Relaxed surfaces of Sc3Tb4Se7 (R-3m)

Miller indices refer to the conventional cell with roughly a = 4.0 Å, c = 68.6 Å. A slab's termination, or an adsorbate's site, needn't be the most stable one. Unless it was free, the lattice is the bulk crystal's, which may come from another functional.

A (0 1 -1 14) slab (12 Sc, 28 Se and 16 Tb atoms), relaxed in r2SCAN with the first 28 atoms held:
56
Lattice="3.9841 0 0 0 27.9167 0 0 0 24.0429" pbc="T T F"
Se 1.992 5.93 10.542
Se 1.992 13.859 10.509
Tb 0 0.072 10.63
Sc 0 4.036 10.612
Tb 0 7.999 10.595
Se 1.992 10.07 10.649
Sc 0 11.969 10.582
Tb 0 15.932 10.564
Se 1.992 17.994 10.612
Sc 0 24.019 10.642
Se 1.992 25.918 10.576
Se 1.992 2.141 10.682
Tb 0 20.056 10.66
Se 1.992 22.129 10.716
Se 0 11.869 13.327
Sc 1.992 2.046 13.431
Se 0 3.94 13.36
Tb 1.992 6.009 13.413
Sc 1.992 9.979 13.4
Tb 1.992 13.942 13.383
Se 0 16.004 13.431
Se 0 23.928 13.394
Tb 1.992 25.999 13.448
Se 0 0.151 13.501
Se 0 8.08 13.467
Tb 1.992 18.066 13.479
Se 0 20.139 13.534
Sc 1.992 22.029 13.461
Se 0 15.861 7.526
Se 0 7.916 7.56
Se 0 20.006 7.604
Se 0 27.908 7.595
Se 0 4.124 7.689
Se 0 12.052 7.659
Se 0 24.129 7.714
Tb 1.992 9.951 7.937
Tb 1.992 17.917 7.9
Tb 1.992 2.027 7.971
Sc 1.992 6.074 7.989
Sc 1.992 14.008 7.955
Tb 1.992 22.053 8.002
Sc 1.992 26.064 8.021
Sc 0 7.934 16.022
Tb 0 11.945 16.04
Sc 0 0.007 16.054
Tb 0 4.054 16.072
Tb 0 16.081 16.143
Sc 0 19.99 16.088
Tb 0 24.047 16.106
Se 1.992 9.869 16.329
Se 1.992 1.957 16.354
Se 1.992 6.09 16.448
Se 1.992 13.992 16.439
Se 1.992 21.945 16.384
Se 1.992 18.137 16.517
Se 1.992 26.082 16.483

A (0 1 -1 11) slab (12 Sc, 28 Se and 16 Tb atoms), relaxed in r2SCAN with the first 21 atoms held:
56
Lattice="3.9841 0 0 1.9921 26.0794 0 0 0 27.28" pbc="T T F"
Sc 3.984 15.551 11.503
Se 1.992 13.67 11.775
Tb 3.984 11.606 11.945
Se 1.992 9.543 12.116
Sc 3.984 7.668 12.391
Se 1.992 5.792 12.666
Tb 3.984 3.729 12.837
Se 1.992 1.665 13.007
Sc 1.992 25.863 13.279
Se 3.984 23.992 13.556
Tb 1.992 21.925 13.724
Se 3.984 19.87 13.9
Tb 1.992 17.815 14.075
Se 3.984 15.749 14.244
Sc 1.992 13.877 14.521
Se 3.984 11.996 14.792
Tb 1.992 9.932 14.962
Se 3.984 7.87 15.134
Sc 1.992 5.994 15.408
Se 3.984 4.118 15.683
Tb 1.992 2.055 15.854
Se 3.984 23.127 7.534
Tb 1.992 25.164 7.938
Se 3.984 19.051 7.993
Tb 1.992 21.16 8.221
Se 3.984 15.327 8.612
Sc 1.992 17.299 8.738
Se 3.984 11.208 8.934
Tb 1.992 13.271 9.096
Se 3.984 7.455 9.469
Sc 1.992 9.415 9.559
Se 3.984 3.331 9.855
Tb 1.992 5.415 9.974
Sc 1.992 1.406 10.254
Tb 3.984 23.58 10.507
Se 1.992 25.655 10.642
Tb 3.984 19.487 10.941
Se 1.992 21.551 10.947
Se 1.992 17.436 11.308
Se 1.992 26.06 15.949
Sc 3.984 24.247 16.441
Se 1.993 22.293 16.511
Tb 3.984 16.047 16.95
Tb 3.984 20.186 16.898
Se 1.992 18.1 17.065
Sc 3.984 12.104 17.35
Se 1.992 14.035 17.454
Tb 3.984 8.275 17.816
Se 1.992 10.325 17.977
Sc 3.984 4.303 18.225
Se 1.992 6.244 18.326
Tb 3.984 0.457 18.644
Se 1.992 2.527 18.856
Sc 1.992 22.601 19.091
Se 3.984 24.563 19.257
Se 3.984 20.908 19.602

A (01-18) slab (12 Sc, 28 Se and 16 Tb atoms), relaxed in r2SCAN with the first 20 atoms held:
56
Lattice="3.9841 0 0 0 24.5914 0 0 0 27.8347" pbc="T T F"
Tb 1.992 5.114 11.819
Se 1.992 17.6 11.895
Se 0 3.083 12.24
Tb 0 15.574 12.318
Sc 1.992 1.26 12.744
Se 1.992 13.546 12.74
Sc 0 11.712 13.241
Se 0 24.018 13.245
Se 1.992 9.889 13.745
Tb 1.992 21.99 13.667
Se 0 19.964 14.09
Tb 0 7.859 14.166
Se 1.992 5.841 14.592
Sc 1.992 18.137 14.592
Tb 0 3.823 15.018
Se 0 16.309 15.095
Se 1.992 1.792 15.439
Tb 1.992 14.283 15.518
Se 0 12.255 15.94
Sc 0 24.561 15.944
Se 0 22.288 7.716
Se 1.992 8.318 7.866
Tb 0 10.376 8.032
Sc 1.992 20.659 8.408
Se 0 18.695 8.455
Tb 0 6.472 8.801
Se 1.992 4.368 8.882
Tb 1.992 16.807 9.283
Se 0 14.734 9.413
Sc 0 2.666 9.719
Se 1.992 0.756 9.927
Sc 1.992 12.923 10.076
Tb 0 23.301 10.318
Se 0 11.157 10.664
Tb 1.992 9.093 10.777
Se 1.992 21.266 10.941
Sc 0 19.34 11.218
Se 0 7.14 11.464
Se 1.992 22.723 16.353
Sc 1.992 10.499 16.608
Se 0 8.575 16.891
Tb 0 20.748 17.005
Se 1.992 18.691 17.168
Tb 1.992 6.527 17.507
Sc 0 16.921 17.763
Se 0 4.477 17.939
Tb 1.992 2.423 18.079
Se 1.992 15.113 18.424
Tb 0 13.04 18.553
Se 0 0.504 18.815
Sc 1.992 23.161 18.906
Sc 0 9.171 19.422
Se 1.992 11.144 19.37
Tb 1.992 19.491 19.786
Se 0 21.544 19.887
Se 1.992 7.546 20.115
